Relaxed structures from a DFT study of Na on Zn's site at the coherent twin boundary on (111) in ZnTe (F-43m)

They can include metastable forms and reference structures, such as a clean host or a free molecule. Learned potentials proposed many of the starting structures, and made any amorphous part.

A guest at one site (NaTe120Zn119, charge -1), relaxed in r2SCAN:
240
Lattice="12.9704 -7.4884 0 0 14.9769 0 0 0 35.3345" pbc="T T T"
Te 6.485 -3.745 2.625
Te 10.809 -3.745 2.628
Te -0.001 0 2.629
Te 4.322 -0.001 2.628
Te 8.646 0 2.613
Te 2.16 3.743 2.628
Te 6.484 3.743 2.625
Te 10.808 3.745 2.628
Te -0.001 7.489 2.625
Te 4.323 7.488 2.613
Te 8.647 7.488 2.628
Te 2.161 11.233 2.628
Zn 8.646 -4.993 3.517
Zn 2.16 -1.248 3.522
Zn 6.488 -1.247 3.507
Zn 10.804 -1.246 3.507
Zn -0.001 2.495 3.522
Zn 4.323 2.496 3.517
Zn 8.646 2.492 3.507
Zn 2.165 6.242 3.507
Zn 6.481 6.242 3.507
Zn 10.809 6.241 3.522
Zn -0.001 9.984 3.517
Zn 4.323 9.98 3.507
Te 6.495 -1.247 6.142
Te 10.801 -1.24 6.142
Te 8.643 2.486 6.142
Te 2.168 6.248 6.142
Te 6.474 6.242 6.142
Te 4.327 9.974 6.142
Te 8.648 -4.994 6.154
Te 2.164 -1.25 6.158
Te -0.001 2.499 6.158
Te 4.321 2.495 6.154
Te 10.806 6.238 6.158
Te 0 9.986 6.154
Zn 4.339 -2.506 7.02
Zn 0 5.011 7.019
Zn 8.63 4.983 7.02
Zn 10.807 -6.24 7.062
Zn 8.651 -2.499 7.052
Zn 2.162 1.248 7.062
Zn 6.481 1.245 7.052
Zn 10.808 1.252 7.052
Zn 4.319 4.99 7.052
Zn 2.162 8.741 7.052
Zn 6.489 8.734 7.052
Zn 0 12.479 7.062
Te 10.818 -6.246 9.703
Te 4.36 -2.518 9.653
Te 8.661 -2.501 9.699
Te 2.152 1.242 9.702
Te 6.474 1.238 9.699
Te 10.806 1.262 9.699
Te 0 5.035 9.653
Te 4.31 4.987 9.699
Te 8.61 4.971 9.653
Te 6.496 8.727 9.699
Te 2.165 8.751 9.699
Te 0 12.492 9.702
Zn 8.662 -5.001 10.6
Zn 2.21 -1.277 10.573
Zn 6.494 -1.26 10.59
Zn 10.814 -1.235 10.59
Zn 4.308 2.487 10.6
Zn 8.633 2.494 10.59
Zn 0 2.552 10.572
Zn 6.476 6.229 10.59
Zn 10.76 6.212 10.573
Zn 2.156 6.254 10.59
Zn 0 10.002 10.6
Zn 4.338 9.982 10.59
Te 8.665 -5.002 13.241
Te 2.326 -1.342 13.16
Te 6.53 -1.266 13.231
Te 10.803 -1.201 13.231
Te 4.307 2.486 13.24
Te 8.609 2.467 13.231
Te 0.001 2.69 13.158
Te 10.644 6.145 13.16
Te 6.442 6.222 13.231
Te 2.169 6.288 13.231
Te 0.001 10.004 13.24
Te 4.362 9.956 13.231
Zn 6.507 -3.756 14.109
Zn 10.82 -3.696 14.093
Na 0 0.004 14.149
Zn 4.36 -0.034 14.093
Zn 8.648 0 14.12
Zn 6.464 3.732 14.109
Zn 10.762 3.729 14.093
Zn 2.152 3.792 14.093
Zn 0.001 7.513 14.109
Zn 4.324 7.489 14.12
Zn 8.611 7.455 14.093
Zn 2.209 11.219 14.093
Te 10.807 -3.753 16.761
Te 6.485 -3.744 16.766
Te 4.318 0.005 16.761
Te 8.647 0 16.773
Te 2.163 3.736 16.761
Te 6.486 3.744 16.766
Te 10.816 3.747 16.761
Te 0 7.488 16.765
Te 4.324 7.488 16.773
Te 8.653 7.493 16.761
Te 2.154 11.235 16.761
Te 0 0 17.012
Zn 4.316 -2.492 17.632
Zn 8.655 -2.503 17.639
Zn 6.476 1.244 17.639
Zn 10.81 1.258 17.639
Zn 0 4.983 17.632
Zn 4.315 4.986 17.639
Zn 8.655 4.997 17.632
Zn 2.161 8.747 17.639
Zn 6.495 8.732 17.639
Zn 10.807 -6.24 17.708
Zn 2.165 1.249 17.708
Zn 0 12.478 17.708
Te 4.32 -2.494 20.295
Te 8.641 -2.496 20.3
Te 10.812 1.242 20.3
Te 6.489 1.253 20.3
Te 0.001 4.988 20.295
Te 4.33 4.993 20.3
Te 8.651 4.994 20.295
Te 2.16 8.731 20.3
Te 6.482 8.741 20.3
Te 10.781 -6.224 20.359
Te 2.19 1.264 20.359
Te 0 12.448 20.359
Zn 8.626 -4.98 21.209
Zn 10.808 -1.254 21.172
Zn 2.161 -1.248 21.185
Zn 6.481 -1.244 21.172
Zn 0 2.495 21.185
Zn 4.345 2.508 21.209
Zn 8.653 2.498 21.172
Zn 2.163 6.234 21.172
Zn 6.49 6.244 21.172
Zn 10.811 6.241 21.185
Zn 0 9.959 21.209
Zn 4.318 9.987 21.172
Te 10.808 -1.251 23.83
Te 2.164 -1.25 23.843
Te 6.483 -1.246 23.83
Te 0 2.499 23.843
Te 8.65 2.497 23.83
Te 2.162 6.238 23.83
Te 6.487 6.242 23.83
Te 10.806 6.239 23.843
Te 4.321 9.985 23.83
Te 8.635 -4.985 23.856
Te 4.336 2.503 23.856
Te 0 9.971 23.856
Zn 6.474 -3.738 24.725
Zn 10.807 -3.743 24.72
Zn 0 0 24.718
Zn 4.325 0.001 24.72
Zn 8.647 0 24.711
Zn 2.163 3.745 24.72
Zn 10.809 3.742 24.72
Zn 6.497 3.751 24.725
Zn 0 7.475 24.725
Zn 4.323 7.488 24.711
Zn 8.645 7.489 24.72
Zn 2.162 11.231 24.72
Te 6.481 -3.742 27.384
Te 10.808 -3.744 27.382
Te 0 0 27.38
Te 4.324 0 27.382
Te 8.647 0 27.375
Te 2.162 3.745 27.382
Te 6.489 3.747 27.384
Te 10.808 3.744 27.382
Te 0 7.483 27.384
Te 4.323 7.488 27.375
Te 8.646 7.489 27.382
Te 2.162 11.232 27.382
Zn 8.645 -4.991 28.261
Zn 2.162 -1.248 28.264
Zn 6.486 -1.246 28.265
Zn 10.806 -1.249 28.265
Zn 0 2.496 28.264
Zn 4.325 2.497 28.261
Zn 8.649 2.494 28.265
Zn 2.164 6.24 28.265
Zn 6.485 6.243 28.265
Zn 10.809 6.24 28.264
Zn 0 9.983 28.261
Zn 4.322 9.983 28.265
Te 8.647 -4.993 30.907
Te 2.161 -1.248 30.91
Te 6.485 -1.248 30.91
Te 10.807 -1.248 30.91
Te -0.001 2.496 30.91
Te 4.322 2.496 30.907
Te 8.646 2.495 30.91
Te 2.162 6.24 30.91
Te 6.484 6.24 30.91
Te 10.808 6.24 30.91
Te -0.001 9.985 30.907
Te 4.323 9.984 30.91
Zn 10.808 -6.241 31.791
Zn 4.323 -2.496 31.791
Zn 8.647 -2.498 31.79
Zn 2.161 1.248 31.791
Zn 6.483 1.248 31.79
Zn 10.809 1.249 31.79
Zn -0.001 4.992 31.791
Zn 4.323 4.991 31.79
Zn 8.646 4.992 31.791
Zn 2.16 8.737 31.79
Zn 6.486 8.737 31.79
Zn -0.001 12.48 31.791
Te 10.808 -6.241 34.436
Te 4.323 -2.497 34.435
Te 8.647 -2.498 34.433
Te 2.161 1.247 34.436
Te 6.482 1.248 34.433
Te 10.809 1.249 34.433
Te -0.001 4.992 34.435
Te 4.322 4.99 34.433
Te 8.646 4.992 34.435
Te 2.16 8.738 34.433
Te 6.486 8.736 34.433
Te -0.001 12.481 34.436
Zn 6.485 -3.745 35.319
Zn 10.808 -3.745 35.322
Zn -0.001 0 35.323
Zn 4.322 -0.001 35.322
Zn 8.646 0 35.31
Zn 2.16 3.743 35.322
Zn 6.484 3.744 35.32
Zn 10.808 3.745 35.322
Zn -0.001 7.489 35.319
Zn 4.323 7.488 35.31
Zn 8.647 7.488 35.322
Zn 2.161 11.233 35.322

A guest at one site (NaTe120Zn119, charge -1), relaxed in r2SCAN:
240
Lattice="12.9704 -7.4884 0 0 14.9769 0 0 0 35.3345" pbc="T T T"
Na -0.001 0.001 0.011
Te 6.485 -3.744 2.629
Te 10.816 -3.747 2.624
Te 4.318 -0.005 2.624
Te 8.647 0 2.636
Te 2.155 3.742 2.624
Te 6.485 3.744 2.628
Te 10.808 3.752 2.624
Te 0 7.489 2.628
Te 4.324 7.489 2.636
Te 8.653 7.484 2.624
Te 2.163 11.24 2.624
Te 0 0 2.873
Zn 8.655 -4.996 3.495
Zn 10.81 -1.258 3.501
Zn 6.476 -1.244 3.501
Zn 4.316 2.492 3.495
Zn 8.655 2.502 3.501
Zn 2.161 6.23 3.501
Zn 6.495 6.245 3.501
Zn 0 9.993 3.495
Zn 4.315 9.991 3.501
Zn 2.164 -1.249 3.569
Zn 0 2.499 3.569
Zn 10.807 6.239 3.568
Te 8.65 -4.994 6.158
Te 2.19 -1.264 6.219
Te 6.488 -1.253 6.163
Te 10.812 -1.243 6.163
Te 0 2.529 6.219
Te 4.32 2.494 6.158
Te 8.641 2.496 6.163
Te 2.159 6.246 6.163
Te 6.482 6.235 6.163
Te 10.781 6.224 6.219
Te 0 9.988 6.158
Te 4.329 9.984 6.163
Zn 8.653 -2.497 7.039
Zn 6.482 1.244 7.039
Zn 10.807 1.254 7.039
Zn 4.318 4.991 7.039
Zn 2.164 8.742 7.039
Zn 6.489 8.732 7.039
Zn 10.81 -6.241 7.052
Zn 4.344 -2.508 7.077
Zn 2.16 1.247 7.052
Zn 0 5.016 7.077
Zn 8.627 4.98 7.077
Zn 0 12.483 7.052
Te 10.807 -6.24 9.72
Te 4.333 -2.502 9.735
Te 8.65 -2.497 9.708
Te 2.163 1.249 9.72
Te 6.483 1.245 9.708
Te 10.807 1.251 9.708
Te 0 5.003 9.735
Te 4.32 4.992 9.708
Te 8.637 4.986 9.735
Te 2.163 8.739 9.708
Te 6.487 8.734 9.708
Te 0 12.479 9.72
Zn 8.645 -4.992 10.594
Zn 2.164 -1.25 10.596
Zn 6.494 -1.248 10.598
Zn 10.804 -1.241 10.598
Zn 0 2.498 10.596
Zn 4.325 2.497 10.594
Zn 8.643 2.488 10.598
Zn 2.167 6.247 10.598
Zn 6.477 6.241 10.598
Zn 10.806 6.239 10.596
Zn 0 9.983 10.594
Zn 4.327 9.976 10.598
Te 8.645 -4.992 13.243
Te 2.162 -1.248 13.246
Te 6.488 -1.247 13.247
Te 10.806 -1.247 13.247
Te 0 2.496 13.246
Te 4.325 2.497 13.243
Te 8.647 2.493 13.247
Te 2.164 6.242 13.247
Te 6.483 6.242 13.247
Te 10.808 6.24 13.246
Te 0 9.983 13.243
Te 4.324 9.981 13.247
Zn 6.484 -3.744 14.123
Zn 10.808 -3.744 14.122
Zn 0 0 14.124
Zn 4.324 0 14.122
Zn 8.647 0 14.13
Zn 2.162 3.744 14.122
Zn 6.486 3.744 14.123
Zn 10.809 3.743 14.122
Zn 0 7.487 14.123
Zn 4.323 7.488 14.131
Zn 8.647 7.489 14.122
Zn 2.161 11.232 14.122
Te 6.485 -3.744 16.77
Te 10.808 -3.745 16.77
Te 0 0 16.772
Te 4.324 0 16.77
Te 8.647 0 16.776
Te 2.162 3.744 16.77
Te 6.486 3.744 16.77
Te 10.809 3.744 16.77
Te 0 7.487 16.77
Te 4.324 7.488 16.776
Te 8.647 7.489 16.77
Te 2.162 11.232 16.77
Zn 10.808 -6.241 17.653
Zn 4.323 -2.496 17.653
Zn 8.647 -2.498 17.653
Zn 2.162 1.248 17.653
Zn 6.484 1.249 17.653
Zn 10.81 1.248 17.653
Zn 0 4.991 17.653
Zn 4.324 4.991 17.653
Zn 8.648 4.992 17.653
Zn 2.16 8.737 17.653
Zn 6.486 8.737 17.653
Zn 0 12.48 17.653
Te 10.808 -6.24 20.297
Te 4.323 -2.496 20.297
Te 8.646 -2.497 20.296
Te 2.162 1.248 20.297
Te 6.485 1.249 20.296
Te 10.81 1.248 20.296
Te 0 4.992 20.297
Te 4.325 4.991 20.296
Te 8.648 4.992 20.297
Te 2.161 8.736 20.296
Te 6.486 8.738 20.296
Te 0 12.48 20.297
Zn 8.647 -4.992 21.184
Zn 2.161 -1.248 21.183
Zn 6.486 -1.247 21.179
Zn 10.807 -1.249 21.179
Zn 0 2.495 21.183
Zn 4.324 2.496 21.184
Zn 8.648 2.495 21.179
Zn 2.163 6.24 21.179
Zn 6.485 6.242 21.179
Zn 10.809 6.241 21.183
Zn 0 9.985 21.184
Zn 4.322 9.983 21.179
Te 8.645 -4.991 23.824
Te 2.161 -1.247 23.823
Te 6.486 -1.244 23.819
Te 10.805 -1.25 23.819
Te 0 2.495 23.822
Te 4.326 2.497 23.824
Te 8.65 2.494 23.819
Te 2.166 6.239 23.819
Te 6.485 6.244 23.819
Te 10.81 6.241 23.823
Te 0 9.982 23.824
Te 4.321 9.982 23.819
Zn 6.478 -3.74 24.707
Zn 10.809 -3.744 24.716
Zn 0 0 24.723
Zn 4.323 0 24.716
Zn 8.647 0 24.721
Zn 2.161 3.744 24.716
Zn 6.493 3.748 24.707
Zn 10.809 3.745 24.716
Zn 0 7.48 24.707
Zn 4.324 7.488 24.721
Zn 8.647 7.488 24.716
Zn 2.162 11.233 24.716
Te 6.467 -3.733 27.351
Te 10.808 -3.748 27.361
Te 0.001 0 27.369
Te 4.321 0.003 27.361
Te 8.647 0 27.37
Te 2.164 3.741 27.361
Te 10.813 3.745 27.361
Te 6.505 3.755 27.351
Te 0 7.467 27.351
Te 4.324 7.489 27.37
Te 8.65 7.492 27.361
Te 2.158 11.234 27.361
Zn 8.626 -4.98 28.23
Zn 4.345 2.509 28.23
Zn 0.001 9.961 28.231
Zn 10.807 -1.256 28.263
Zn 2.162 -1.248 28.272
Zn 6.48 -1.242 28.263
Zn 0.001 2.496 28.272
Zn 8.656 2.499 28.263
Zn 2.165 6.232 28.263
Zn 6.492 6.247 28.263
Zn 10.809 6.241 28.271
Zn 4.316 9.987 28.263
Te 8.611 -4.971 30.853
Te 10.807 -1.262 30.899
Te 2.153 -1.242 30.901
Te 6.474 -1.239 30.899
Te 0 2.486 30.901
Te 4.36 2.517 30.853
Te 8.66 2.502 30.899
Te 2.164 6.226 30.899
Te 6.497 6.249 30.899
Te 10.818 6.246 30.901
Te 0 9.944 30.853
Te 4.311 9.99 30.899
Zn 10.761 -6.213 31.766
Zn 4.309 -2.487 31.796
Zn 8.633 -2.494 31.785
Zn 10.814 1.235 31.785
Zn 2.21 1.276 31.766
Zn 6.495 1.259 31.785
Zn 0 4.975 31.796
Zn 4.338 4.995 31.785
Zn 8.662 5.001 31.796
Zn 2.157 8.724 31.785
Zn 6.477 8.748 31.785
Zn 0 12.426 31.766
Te 10.643 -6.144 34.355
Te 4.306 -2.486 34.438
Te 8.609 -2.467 34.428
Te 10.803 1.201 34.428
Te 2.327 1.344 34.355
Te 6.53 1.267 34.428
Te 0 4.973 34.438
Te 4.362 5.022 34.428
Te 8.665 5.002 34.438
Te 2.168 8.689 34.428
Te 6.441 8.755 34.428
Te 0 12.291 34.355
Zn 6.464 -3.732 35.307
Zn 10.762 -3.73 35.29
Zn 4.36 0.034 35.29
Zn 8.647 0 35.317
Zn 10.82 3.697 35.29
Zn 2.209 3.759 35.29
Zn 6.507 3.757 35.307
Zn 0 7.464 35.307
Zn 4.324 7.489 35.317
Zn 8.611 7.522 35.29
Zn 2.151 11.185 35.29
